Relaxed crystal structures

PdGaAl (Pnma), relaxed in r2SCAN:
{"group": "Pnma", "cell": {"a": 8.391, "b": 4.192, "c": 5.851}, "sites": [["Pd", "4c", 0.1234, 0.25, 0.2521], ["Al", "4c", 0.3744, 0.25, -0.0014], ["Ga", "4c", 0.3733, 0.25, 0.4985]]}

LiPdGa (Pnma), relaxed in r2SCAN:
{"group": "Pnma", "cell": {"a": 4.891, "b": 4.317, "c": 7.969}, "sites": [["Li", "4c", 0.1111, 0.25, 0.1993], ["Pd", "4c", 0.1685, 0.25, 0.8668], ["Ga", "4c", 0.1675, 0.25, 0.5418]]}

LiCaPd (Pnma), relaxed in PBEsol:
{"group": "Pnma", "cell": {"a": 7.095, "b": 4.09, "c": 8.377}, "sites": [["Ca", "4c", 0.0338, 0.25, 0.1799], ["Pd", "4c", 0.2618, 0.25, 0.8739], ["Li", "4c", 0.1333, 0.25, 0.5579]]}

PdInSn (Pnma), relaxed in r2SCAN:
{"group": "Pnma", "cell": {"a": 9.112, "b": 4.554, "c": 6.399}, "sites": [["Pd", "4c", 0.1245, 0.25, 0.2403], ["In", "4c", 0.3807, 0.25, -0.0055], ["Sn", "4c", 0.3692, 0.25, 0.4952]]}

PdGaAl (Pnma), relaxed in PBEsol:
{"group": "Pnma", "cell": {"a": 8.364, "b": 4.169, "c": 5.848}, "sites": [["Pd", "4c", 0.1236, 0.25, 0.253], ["Al", "4c", 0.3737, 0.25, -0.0004], ["Ga", "4c", 0.3742, 0.25, 0.4988]]}

MgPdSn (Pnma), relaxed in r2SCAN:
{"group": "Pnma", "cell": {"a": 8.862, "b": 4.559, "c": 6.241}, "sites": [["Pd", "4c", 0.1228, 0.25, 0.2503], ["Mg", "4c", 0.3728, 0.25, -0.0044], ["Sn", "4c", 0.3733, 0.25, 0.5001]]}
